Relaxed structures: Pm-3m SrTiO3(100) on Pca21 PtGeSe(100)

5 cells of SrTiO3(100) on 2 of PtGeSe(100), with [02-1] along [01-1]; the film is strained by −1.2% and −2.6% in the plane and +1.4% along its normal. The learned potential PET-MAD placed the film on the substrate, for up to three pairs of terminations. DFT then relaxed up to 6 Å on each side of the interface, with the rest of the substrate held and the rest of the film rigid, and the same atoms of each slab alone.

The interface (32 Ge, 75 O, 32 Pt, 32 Se, 25 Sr and 25 Ti atoms), relaxed in r2SCAN+rVV10:
221
Lattice="6.0099 6.0926 0 -6.0099 6.0926 0 0 0 56" pbc="T T F"
Se 0.684 0.791 6.671
Se 0.684 6.883 6.671
Ge 2.125 3.661 7.047
Ge 2.125 9.753 7.047
Pt 0.028 4.569 7.552
Pt -3.04 7.629 7.603
Pt 2.97 7.629 7.603
Pt 0.028 10.661 7.552
Se -2.31 5.284 8.008
Se 3.7 5.284 8.008
Ge -0.71 2.258 8.097
Ge -0.71 8.351 8.097
Se 0.669 5.269 9.832
Ge -3.734 8.377 9.838
Ge 2.276 8.377 9.838
Se 0.669 11.362 9.832
Pt 0.014 1.572 10.428
Pt 0.014 7.664 10.428
Pt -2.993 4.526 10.522
Pt 3.017 4.526 10.522
Ge -0.728 3.793 11.198
Se -2.304 6.913 11.174
Se 3.706 6.913 11.174
Ge -0.728 9.886 11.198
Se 0.693 0.831 12.796
Ge -3.713 3.809 12.783
Ge 2.297 3.809 12.783
Se 0.693 6.924 12.796
Pt 0.022 4.51 13.445
Pt 0.022 10.602 13.445
Pt -2.983 7.676 13.552
Pt 3.027 7.676 13.552
Ge -0.708 2.284 14.213
Se -2.312 5.261 14.201
Se 3.698 5.261 14.201
Ge -0.708 8.377 14.213
Se 0.693 5.261 15.814
Ge -3.713 8.377 15.802
Ge 2.297 8.377 15.802
Se 0.693 11.354 15.814
Pt 0.022 1.583 16.464
Pt 0.022 7.676 16.464
Pt -2.983 4.51 16.57
Pt 3.027 4.51 16.57
Ge -0.708 3.809 17.232
Se -2.312 6.924 17.22
Se 3.698 6.924 17.22
Ge -0.708 9.901 17.232
Se 0.693 0.831 18.833
Ge -3.713 3.809 18.821
Ge 2.297 3.809 18.821
Se 0.693 6.924 18.833
Pt 0.022 4.51 19.482
Pt 0.022 10.602 19.482
Pt -2.983 7.676 19.589
Pt 3.027 7.676 19.589
Se -2.312 5.261 20.238
Se 3.698 5.261 20.238
Ge -0.708 2.284 20.251
Ge -0.708 8.377 20.251
Ge -3.713 8.377 21.839
Ge 2.297 8.377 21.839
Se 0.693 5.261 21.852
Se 0.693 11.354 21.852
Pt 0.022 1.583 22.501
Pt 0.022 7.676 22.501
Pt -2.983 4.51 22.608
Pt 3.027 4.51 22.608
Ge -0.708 3.809 23.269
Se -2.312 6.924 23.257
Se 3.698 6.924 23.257
Ge -0.708 9.901 23.269
Se 0.701 0.814 24.884
Ge -3.703 3.82 24.874
Ge 2.307 3.82 24.872
Se 0.704 6.908 24.885
Pt 0.016 4.516 25.536
Pt 0.019 10.608 25.524
Pt -3.005 7.662 25.616
Pt 3.022 7.679 25.623
Ge -0.734 2.296 26.22
Se -2.339 5.275 26.249
Se 3.704 5.283 26.223
Ge -0.741 8.392 26.209
Ge -3.76 8.324 27.893
Ge 2.256 8.363 27.92
Se 0.643 5.209 28.003
Se 0.692 11.281 28.114
Pt -0.045 1.457 28.442
Pt -0.055 7.615 28.427
Pt 2.905 4.436 28.571
Pt -2.962 4.468 28.726
Ge -0.817 3.604 29.143
Se 3.547 6.774 29.25
Ge -0.941 9.751 29.169
Se -2.334 6.852 29.262
O -0.505 3.682 30.951
O -0.588 9.849 30.978
Ti -2.549 4.198 31.434
O 0.634 7.357 31.408
O 0.585 1.193 31.532
Ti 2.404 6.657 31.63
Ti -1.196 7.713 31.636
Ti 1.306 3.053 31.661
O -4.189 4.861 31.742
O 3.08 8.546 31.74
Ti -0.021 11.644 31.692
O 1.772 4.888 31.765
O -2.987 8.547 31.804
O -1.708 6.017 31.921
O 4.214 6.029 31.918
O 0.995 3.039 33.488
Sr -3.592 6.649 33.538
O -1.023 8.067 33.498
Sr 1.282 9.12 33.511
O 0.045 11.43 33.541
Sr -1.236 1.802 33.55
O -2.259 4.156 33.601
Sr 3.608 4.244 33.569
Sr 0.028 5.457 33.595
O 2.309 6.763 33.578
O -3.001 8.506 35.426
O 0.616 1.191 35.506
Ti -2.376 4.24 35.474
O 1.841 4.833 35.501
O -4.185 4.856 35.514
O -1.793 6.108 35.472
O 4.228 6.083 35.477
Ti 2.418 6.698 35.532
Ti -1.174 7.91 35.541
Ti 1.2 3.025 35.57
O -0.564 3.653 35.62
O 0.602 7.279 35.579
O 3.018 8.504 35.564
O -0.598 9.741 35.596
Ti 0.021 11.541 35.563
Sr -1.184 1.809 37.498
O 1.22 3.028 37.498
O -2.386 4.246 37.498
Sr 3.624 4.246 37.498
Sr 0.018 5.465 37.498
Sr -3.587 6.684 37.498
O 2.422 6.684 37.498
O -1.184 7.902 37.498
Sr 1.22 9.12 37.498
O 0.018 11.557 37.498
O 0.619 1.2 39.477
Ti 1.22 3.028 39.477
O -0.583 3.637 39.477
Ti -2.386 4.246 39.477
O -4.189 4.856 39.477
O 1.821 4.856 39.477
O -1.784 6.074 39.477
O 4.225 6.074 39.477
Ti 2.422 6.684 39.477
O 0.619 7.293 39.477
Ti -1.184 7.902 39.477
O -2.987 8.511 39.477
O 3.023 8.511 39.477
O -0.583 9.73 39.477
Ti 0.018 11.557 39.477
Sr -1.184 1.809 41.455
O 1.22 3.028 41.455
O -2.386 4.246 41.455
Sr 3.624 4.246 41.455
Sr 0.018 5.465 41.455
Sr -3.587 6.684 41.455
O 2.422 6.684 41.455
O -1.184 7.902 41.455
Sr 1.22 9.12 41.455
O 0.018 11.557 41.455
O 0.619 1.2 43.434
Ti 1.22 3.028 43.434
O -0.583 3.637 43.434
Ti -2.386 4.246 43.434
O -4.189 4.856 43.434
O 1.821 4.856 43.434
O -1.784 6.074 43.434
O 4.225 6.074 43.434
Ti 2.422 6.684 43.434
O 0.619 7.293 43.434
Ti -1.184 7.902 43.434
O -2.987 8.511 43.434
O 3.023 8.511 43.434
O -0.583 9.73 43.434
Ti 0.018 11.557 43.434
Sr -1.183 1.812 45.359
O 1.22 3.027 45.392
O -2.386 4.245 45.392
Sr 3.625 4.249 45.359
Sr 0.019 5.467 45.359
Sr -3.587 6.686 45.359
O 2.422 6.682 45.392
O -1.184 7.901 45.392
Sr 1.221 9.123 45.359
O 0.018 11.556 45.392
O 0.619 1.198 47.382
Ti 1.22 3.031 47.421
O -0.583 3.633 47.377
Ti -2.386 4.25 47.421
O -4.189 4.852 47.377
O 1.821 4.854 47.382
O -1.785 6.072 47.382
O 4.224 6.07 47.377
Ti 2.422 6.687 47.421
O 0.618 7.289 47.377
Ti -1.184 7.905 47.421
O -2.987 8.507 47.377
O 3.023 8.509 47.382
O -0.583 9.728 47.382
Ti 0.018 11.561 47.421
Sr -1.184 1.815 49.17
Sr 3.623 4.252 49.17
Sr 0.017 5.471 49.17
Sr -3.588 6.689 49.17
Sr 1.219 9.126 49.17
O 1.22 3.025 49.351
O -2.386 4.243 49.351
O 2.422 6.68 49.351
O -1.184 7.899 49.351
O 0.018 11.555 49.351

The strained slab of Pm-3m SrTiO3(100) alone (75 O, 25 Sr and 25 Ti atoms), relaxed in r2SCAN+rVV10:
125
Lattice="6.0099 6.0926 0 -6.0099 6.0926 0 0 0 32" pbc="T T F"
O -0.572 3.673 7.11
O -4.178 4.891 7.11
O 4.236 6.11 7.11
O 0.63 7.329 7.109
O -2.976 8.548 7.11
O 0.628 1.231 7.175
Ti 1.211 3.015 7.237
Ti -2.396 4.233 7.236
O 1.831 4.886 7.175
O -1.775 6.104 7.175
Ti 2.412 6.67 7.236
Ti -1.194 7.889 7.236
O 3.033 8.542 7.175
O -0.573 9.76 7.175
Ti 0.008 11.545 7.237
Sr -1.186 1.813 8.995
Sr 3.622 4.25 8.996
Sr 0.016 5.468 8.996
Sr -3.59 6.686 8.996
Sr 1.218 9.124 8.995
O 1.222 3.044 9.098
O -2.385 4.263 9.098
O 2.423 6.7 9.098
O -1.182 7.918 9.098
O 0.019 11.573 9.098
O 0.618 1.213 11.081
Ti 1.22 3.034 11.089
O -0.583 3.652 11.073
Ti -2.386 4.253 11.089
O -4.189 4.871 11.073
O 1.82 4.869 11.081
O -1.786 6.088 11.081
O 4.225 6.089 11.073
Ti 2.422 6.69 11.089
O 0.619 7.308 11.073
Ti -1.184 7.908 11.089
O -2.987 8.526 11.072
O 3.022 8.524 11.081
O -0.584 9.743 11.081
Ti 0.018 11.564 11.089
Sr -1.185 1.821 13.039
O 1.219 3.039 13.039
O -2.387 4.258 13.039
Sr 3.623 4.258 13.039
Sr 0.017 5.476 13.039
Sr -3.589 6.695 13.039
O 2.421 6.695 13.039
O -1.185 7.913 13.039
Sr 1.219 9.132 13.039
O 0.017 11.569 13.039
O 0.618 1.211 15.018
Ti 1.219 3.039 15.018
O -0.584 3.648 15.018
Ti -2.387 4.258 15.018
O -4.19 4.867 15.018
O 1.82 4.867 15.018
O -1.786 6.085 15.018
O 4.224 6.085 15.018
Ti 2.421 6.695 15.018
O 0.618 7.304 15.018
Ti -1.185 7.913 15.018
O -2.988 8.522 15.018
O 3.022 8.522 15.018
O -0.584 9.741 15.018
Ti 0.017 11.569 15.018
Sr -1.185 1.821 16.997
O 1.219 3.039 16.997
O -2.387 4.258 16.997
Sr 3.623 4.258 16.997
Sr 0.017 5.476 16.997
Sr -3.589 6.695 16.997
O 2.421 6.695 16.997
O -1.185 7.913 16.997
Sr 1.219 9.132 16.997
O 0.017 11.569 16.997
O 0.618 1.211 18.975
Ti 1.219 3.039 18.975
O -0.584 3.648 18.975
Ti -2.387 4.258 18.975
O -4.19 4.867 18.975
O 1.82 4.867 18.975
O -1.786 6.085 18.975
O 4.224 6.085 18.975
Ti 2.421 6.695 18.975
O 0.618 7.304 18.975
Ti -1.185 7.913 18.975
O -2.988 8.522 18.975
O 3.022 8.522 18.975
O -0.584 9.741 18.975
Ti 0.017 11.569 18.975
Sr -1.184 1.823 20.9
O 1.219 3.038 20.934
O -2.387 4.256 20.934
Sr 3.623 4.26 20.9
Sr 0.017 5.478 20.9
Sr -3.588 6.697 20.9
O 2.421 6.693 20.934
O -1.185 7.912 20.934
Sr 1.219 9.134 20.9
O 0.017 11.567 20.934
O 0.618 1.209 22.924
O -0.585 3.644 22.919
O -4.191 4.863 22.919
O 1.82 4.865 22.924
O -1.786 6.083 22.924
O 4.223 6.082 22.919
O 0.617 7.3 22.919
O -2.989 8.518 22.919
O 3.022 8.521 22.924
O -0.584 9.739 22.924
Ti 1.219 3.043 22.963
Ti -2.387 4.261 22.963
Ti 2.421 6.698 22.963
Ti -1.185 7.917 22.963
Ti 0.017 11.572 22.963
Sr -1.186 1.826 24.711
Sr 3.622 4.263 24.711
Sr 0.016 5.482 24.711
Sr -3.59 6.7 24.711
Sr 1.218 9.137 24.711
O 1.219 3.036 24.892
O -2.387 4.255 24.892
O 2.421 6.691 24.892
O -1.185 7.91 24.892
O 0.017 11.566 24.892

The interface (32 Ge, 75 O, 32 Pt, 32 Se, 25 Sr and 25 Ti atoms), relaxed in r2SCAN+rVV10:
221
Lattice="6.0099 6.0926 0 -6.0099 6.0926 0 0 0 57.6" pbc="T T F"
Se 0.684 0.791 7.295
Se 0.684 6.883 7.295
Ge 2.125 3.661 7.672
Ge 2.125 9.753 7.672
Pt 0.028 4.569 8.176
Pt -3.04 7.629 8.227
Pt 2.97 7.629 8.227
Pt 0.028 10.661 8.176
Se -2.31 5.284 8.633
Se 3.7 5.284 8.633
Ge -0.71 2.258 8.721
Ge -0.71 8.351 8.721
Se 0.669 5.269 10.457
Ge -3.734 8.377 10.462
Ge 2.276 8.377 10.462
Se 0.669 11.362 10.457
Pt 0.014 1.572 11.053
Pt -2.993 4.526 11.147
Pt 3.017 4.526 11.147
Pt 0.014 7.664 11.053
Ge -0.728 3.793 11.823
Se -2.304 6.913 11.798
Se 3.706 6.913 11.798
Ge -0.728 9.886 11.823
Se 0.693 0.831 13.42
Ge -3.713 3.809 13.408
Ge 2.297 3.809 13.408
Se 0.693 6.924 13.42
Pt 0.022 4.51 14.07
Pt 0.022 10.602 14.07
Pt -2.983 7.676 14.176
Pt 3.027 7.676 14.176
Ge -0.708 2.284 14.838
Se -2.312 5.261 14.825
Se 3.698 5.261 14.825
Ge -0.708 8.377 14.838
Se 0.693 5.261 16.439
Ge -3.713 8.377 16.427
Ge 2.297 8.377 16.427
Se 0.693 11.354 16.439
Pt 0.022 1.583 17.088
Pt 0.022 7.676 17.088
Pt -2.983 4.51 17.195
Pt 3.027 4.51 17.195
Se -2.312 6.924 17.844
Se 3.698 6.924 17.844
Ge -0.708 3.809 17.857
Ge -0.708 9.901 17.857
Ge -3.713 3.809 19.445
Ge 2.297 3.809 19.445
Se 0.693 0.831 19.458
Se 0.693 6.924 19.458
Pt 0.022 4.51 20.107
Pt 0.022 10.602 20.107
Pt -2.983 7.676 20.214
Pt 3.027 7.676 20.214
Ge -0.708 2.284 20.875
Se -2.312 5.261 20.863
Se 3.698 5.261 20.863
Ge -0.708 8.377 20.875
Se 0.693 5.261 22.476
Ge -3.713 8.377 22.464
Ge 2.297 8.377 22.464
Se 0.693 11.354 22.476
Pt 0.022 1.583 23.126
Pt 0.022 7.676 23.126
Pt -2.983 4.51 23.232
Pt 3.027 4.51 23.232
Ge -0.708 3.809 23.894
Se -2.312 6.924 23.881
Se 3.698 6.924 23.881
Ge -0.708 9.901 23.894
Se 0.699 0.82 25.504
Ge -3.718 3.817 25.497
Ge 2.31 3.823 25.495
Se 0.687 6.916 25.517
Pt 0.019 4.513 26.142
Pt 2.998 7.667 26.237
Pt 0.006 10.627 26.15
Pt -3.006 7.677 26.25
Ge -0.758 2.292 26.812
Se -2.328 5.29 26.846
Ge -0.76 8.429 26.848
Se 3.675 5.284 26.878
Ge 2.217 8.33 28.528
Ge -3.745 8.307 28.568
Se 0.687 5.202 28.714
Se 0.628 11.288 28.692
Pt -0.067 1.453 29.049
Pt -0.09 7.564 29.04
Pt -3.066 4.49 29.18
Pt 2.985 4.419 29.266
Ge -0.959 3.594 29.488
Se -2.392 6.808 29.945
Se 3.591 6.778 29.932
Ge -0.849 9.714 29.913
O -0.331 9.786 31.629
Sr -3.536 4.916 32.529
O 1.139 1.306 32.569
O -2.289 2.522 32.6
O 2.27 4.911 32.622
O -1.084 5.956 32.599
Sr 1.215 7.277 32.552
Sr -2.507 8.607 32.613
Sr 0.022 3.659 32.689
Sr 4.794 6.144 32.655
O 1.729 9.173 34.25
O -0.606 7.995 34.331
Ti 1.187 1.232 34.434
Ti -2.421 2.486 34.43
Ti -1.196 6.117 34.433
O -1.766 10.384 34.383
O 0.598 11.539 34.355
Ti 2.385 4.912 34.471
O -3.006 6.729 34.473
O 2.983 6.741 34.52
O -0.62 1.835 34.609
O 1.8 3.059 34.576
O -1.832 4.303 34.618
O 0.599 5.516 34.67
Ti -0.01 9.764 34.673
Sr -0.017 3.678 36.505
Sr -3.539 4.94 36.53
O 2.467 4.89 36.534
O -1.224 6.196 36.532
Sr 4.767 6.2 36.529
O -4.807 7.268 36.518
Sr 1.22 7.261 36.543
Sr -2.485 8.518 36.528
O 3.517 8.564 36.527
O 0.019 9.752 36.471
Ti 1.193 1.244 38.482
O -0.61 1.853 38.482
Ti -2.413 2.462 38.482
O 1.794 3.071 38.482
O -1.812 4.29 38.482
O 4.198 4.29 38.482
Ti 2.395 4.899 38.482
O -5.418 5.508 38.482
O 0.592 5.508 38.482
Ti -1.211 6.118 38.482
O -3.014 6.727 38.482
O 2.996 6.727 38.482
O -0.61 7.946 38.482
O 1.794 9.164 38.482
Ti -0.009 9.773 38.482
O 1.193 1.244 40.46
O -2.413 2.462 40.46
Sr -0.009 3.681 40.46
Sr -3.615 4.899 40.46
O 2.395 4.899 40.46
O -1.211 6.118 40.46
Sr 4.799 6.118 40.46
Sr 1.193 7.336 40.46
Sr -2.413 8.555 40.46
O -0.009 9.773 40.46
Ti 1.193 1.244 42.439
O -0.61 1.853 42.439
Ti -2.413 2.462 42.439
O 1.794 3.071 42.439
O -1.812 4.29 42.439
O 4.198 4.29 42.439
Ti 2.395 4.899 42.439
O -5.418 5.508 42.439
O 0.592 5.508 42.439
Ti -1.211 6.118 42.439
O -3.014 6.727 42.439
O 2.996 6.727 42.439
O -0.61 7.946 42.439
O 1.794 9.164 42.439
Ti -0.009 9.773 42.439
O 1.193 1.244 44.417
O -2.413 2.462 44.417
Sr -0.009 3.681 44.417
Sr -3.615 4.899 44.417
O 2.395 4.899 44.417
O -1.211 6.118 44.417
Sr 4.799 6.118 44.417
Sr 1.193 7.336 44.417
Sr -2.413 8.555 44.417
O -0.009 9.773 44.417
Ti 1.184 1.24 46.362
O -0.604 1.857 46.387
Ti -2.422 2.459 46.362
O 1.804 3.073 46.379
O -1.802 4.291 46.379
O 4.204 4.294 46.387
Ti 2.386 4.896 46.362
O -5.408 5.51 46.379
O 0.598 5.513 46.387
Ti -1.22 6.114 46.362
O -3.008 6.731 46.387
O 3.005 6.728 46.379
O -0.601 7.947 46.379
O 1.8 9.168 46.387
Ti -0.018 9.77 46.362
O 1.196 1.244 48.352
O -2.41 2.463 48.352
Sr -0.012 3.681 48.443
Sr -3.618 4.9 48.443
O 2.398 4.9 48.352
O -1.208 6.118 48.352
Sr 4.795 6.119 48.443
Sr 1.19 7.337 48.443
Sr -2.416 8.556 48.443
O -0.006 9.774 48.352
Ti 1.188 1.246 50.211
Ti -2.418 2.465 50.211
Ti 2.39 4.902 50.211
Ti -1.216 6.12 50.211
Ti -0.014 9.776 50.211
O 1.802 3.07 50.284
O -1.804 4.288 50.284
O -5.41 5.507 50.284
O 3.004 6.725 50.284
O -0.602 7.944 50.284
O -0.604 1.851 50.352
O 4.204 4.288 50.352
O 0.598 5.506 50.352
O -3.008 6.725 50.352
O 1.8 9.162 50.352

The strained slab of Pm-3m SrTiO3(100) alone (75 O, 25 Sr and 25 Ti atoms), relaxed in r2SCAN+rVV10:
125
Lattice="6.0099 6.0926 0 -6.0099 6.0926 0 0 0 32" pbc="T T F"
O 1.188 1.251 7.101
O -2.417 2.47 7.101
O 2.39 4.907 7.101
O -1.215 6.125 7.101
O -0.013 9.781 7.101
Sr -0.017 3.691 7.285
Sr -3.623 4.91 7.285
Sr 4.791 6.128 7.285
Sr 1.185 7.347 7.285
Sr -2.421 8.566 7.285
Ti 1.185 1.253 9.034
Ti -2.421 2.472 9.034
Ti 2.387 4.909 9.034
Ti -1.219 6.127 9.034
Ti -0.017 9.783 9.034
O -0.615 1.861 9.077
O 1.789 3.08 9.073
O -1.816 4.298 9.073
O 4.193 4.298 9.077
O -5.422 5.517 9.073
O 0.587 5.516 9.077
O -3.019 6.735 9.077
O 2.991 6.735 9.073
O -0.614 7.954 9.073
O 1.789 9.172 9.077
O 1.188 1.252 11.057
O -2.418 2.471 11.057
Sr -0.015 3.69 11.094
Sr -3.621 4.909 11.094
O 2.39 4.908 11.057
O -1.216 6.126 11.057
Sr 4.792 6.127 11.094
Sr 1.186 7.346 11.094
Sr -2.419 8.564 11.094
O -0.014 9.782 11.057
Ti 1.187 1.252 13.023
O -0.615 1.862 13.023
Ti -2.418 2.471 13.023
O 1.788 3.08 13.023
O -1.817 4.299 13.023
O 4.192 4.299 13.023
Ti 2.389 4.908 13.023
O -5.423 5.517 13.023
O 0.586 5.517 13.023
Ti -1.216 6.126 13.023
O -3.019 6.736 13.023
O 2.99 6.736 13.023
O -0.615 7.954 13.023
O 1.788 9.173 13.023
Ti -0.015 9.782 13.023
O 1.187 1.252 15.002
O -2.418 2.471 15.002
Sr -0.015 3.689 15.002
Sr -3.62 4.908 15.002
O 2.389 4.908 15.002
O -1.216 6.126 15.002
Sr 4.793 6.126 15.002
Sr 1.187 7.345 15.002
Sr -2.418 8.563 15.002
O -0.015 9.782 15.002
Ti 1.187 1.252 16.98
O -0.615 1.862 16.98
Ti -2.418 2.471 16.98
O 1.788 3.08 16.98
O -1.817 4.299 16.98
O 4.192 4.299 16.98
Ti 2.389 4.908 16.98
O -5.423 5.517 16.98
O 0.586 5.517 16.98
Ti -1.216 6.126 16.98
O -3.019 6.736 16.98
O 2.99 6.736 16.98
O -0.615 7.954 16.98
O 1.788 9.173 16.98
Ti -0.015 9.782 16.98
O 1.187 1.252 18.959
O -2.418 2.471 18.959
Sr -0.015 3.689 18.959
Sr -3.62 4.908 18.959
O 2.389 4.908 18.959
O -1.216 6.126 18.959
Sr 4.793 6.126 18.959
Sr 1.187 7.345 18.959
Sr -2.418 8.563 18.959
O -0.015 9.782 18.959
Ti 1.178 1.249 20.904
O -0.61 1.866 20.928
Ti -2.428 2.467 20.904
O 1.798 3.081 20.92
O -1.808 4.3 20.92
O 4.198 4.303 20.928
Ti 2.38 4.904 20.904
O -5.414 5.518 20.92
O 0.592 5.522 20.928
Ti -1.226 6.123 20.904
O -3.014 6.74 20.928
O 3 6.737 20.92
O -0.606 7.955 20.92
O 1.794 9.177 20.928
Ti -0.024 9.778 20.904
O 1.19 1.253 22.893
O -2.416 2.471 22.893
O 2.392 4.908 22.893
O -1.214 6.127 22.893
O -0.012 9.782 22.893
Sr -0.018 3.69 22.984
Sr -3.624 4.909 22.984
Sr 4.79 6.127 22.984
Sr 1.184 7.346 22.984
Sr -2.422 8.564 22.984
Ti 1.182 1.255 24.752
Ti -2.423 2.473 24.752
O 1.796 3.078 24.825
O -1.809 4.297 24.825
Ti 2.384 4.91 24.752
O -5.415 5.515 24.825
Ti -1.222 6.129 24.752
O 2.998 6.734 24.825
O -0.607 7.952 24.825
Ti -0.02 9.784 24.752
O -0.61 1.859 24.893
O 4.198 4.296 24.893
O 0.592 5.515 24.893
O -3.014 6.733 24.893
O 1.794 9.17 24.893
